Relaxed structures: P63/mmc C(0001) on R-3c Ga2O3(0001)

4 cells of C(0001) on 1 of Ga2O3(0001), with [1-210] along [1-210]; the film is strained by +1.5% and +1.5% in the plane and +0.3% along its normal. The learned potential PET-MAD placed the film on the substrate, for up to three pairs of terminations. DFT then relaxed up to 6 Å on each side of the interface, with the rest of the substrate held and the rest of the film rigid, and the same atoms of each slab alone.

The interface (C32Ga16O24), relaxed in r2SCAN+rVV10:
72
Lattice="4.9855 0 0 -2.4927 4.3175 0 0 0 43.2" pbc="T T F"
Ga 0 2.878 6.909
O 1.554 0.06 7.044
O 4.155 1.317 7.044
O 1.766 2.94 7.043
Ga 2.492 1.438 7.932
Ga 4.985 0 8.286
O 3.268 0.106 9.282
O 0.952 1.434 9.284
O 3.258 2.776 9.282
Ga -0.001 2.879 10.139
Ga 2.493 1.44 10.702
O -0.756 1.568 11.533
O 1.513 2.878 11.533
O -0.756 4.188 11.533
Ga 0 0 12.357
Ga 0 2.878 12.946
O 3.473 0 13.77
O 0.756 1.31 13.77
O -1.736 3.008 13.77
Ga 2.493 1.439 14.594
Ga 0 0 15.183
O 1.736 0.129 16.007
O 4.005 1.439 16.007
O 1.736 2.749 16.007
Ga 0 2.878 16.831
Ga 2.493 1.439 17.419
O 0.752 1.561 18.237
O -1.515 2.884 18.237
O 0.762 4.187 18.238
Ga 2.492 4.316 19.069
Ga 0 2.876 19.63
O 1.543 0.005 20.486
O 4.21 1.329 20.487
O 1.727 2.976 20.488
Ga 2.494 1.435 21.479
Ga 2.494 4.314 21.828
O 3.324 0.118 22.723
O 0.939 1.373 22.722
O 3.218 2.812 22.722
Ga 0.001 2.873 22.886
C 1.328 0.611 25.789
C 3.821 0.612 25.791
C 0.084 1.326 25.788
C 2.577 1.328 25.789
C 0.083 2.77 25.777
C 2.575 2.769 25.788
C -1.164 3.49 25.786
C 1.335 3.489 25.787
C 1.35 0.583 29.135
C 3.842 0.582 29.135
C -1.146 2.023 29.135
C 1.347 2.024 29.135
C 0.103 2.741 29.135
C 2.596 2.742 29.135
C -2.392 4.183 29.136
C 0.1 4.182 29.135
C 0.077 1.315 32.539
C 2.57 1.315 32.539
C -1.169 2.035 32.539
C 1.323 2.035 32.539
C -1.169 3.474 32.539
C 1.324 3.474 32.539
C -2.416 4.194 32.539
C 0.077 4.194 32.539
C 1.318 0.585 36.056
C 3.811 0.585 36.056
C 1.318 2.024 36.056
C 3.811 2.024 36.056
C 0.072 2.744 36.056
C 2.564 2.744 36.056
C 0.072 4.183 36.056
C 2.565 4.183 36.056

The strained slab of P63/mmc C(0001) alone (C32), relaxed in r2SCAN+rVV10:
32
Lattice="4.9855 0 0 -2.4927 4.3175 0 0 0 24" pbc="T T F"
C 1.379 0.52 6.782
C 3.872 0.519 6.783
C 0.136 1.237 6.782
C 2.629 1.237 6.782
C 0.133 2.678 6.782
C 2.627 2.678 6.783
C -1.109 3.396 6.783
C 1.383 3.396 6.782
C 1.418 0.535 10.262
C 3.911 0.535 10.262
C -1.077 1.976 10.262
C 1.416 1.976 10.262
C 0.172 2.694 10.262
C 2.665 2.694 10.262
C -2.324 4.135 10.262
C 0.169 4.135 10.262
C 0.202 1.26 13.746
C 2.695 1.26 13.746
C -1.045 1.98 13.747
C 1.448 1.98 13.747
C -1.045 3.419 13.746
C 1.448 3.419 13.746
C -2.291 4.139 13.747
C 0.202 4.139 13.747
C 1.443 0.53 17.264
C 3.935 0.53 17.264
C -1.05 1.969 17.263
C 1.443 1.969 17.263
C 0.196 2.688 17.264
C 2.689 2.688 17.264
C -2.296 4.128 17.263
C 0.196 4.128 17.263
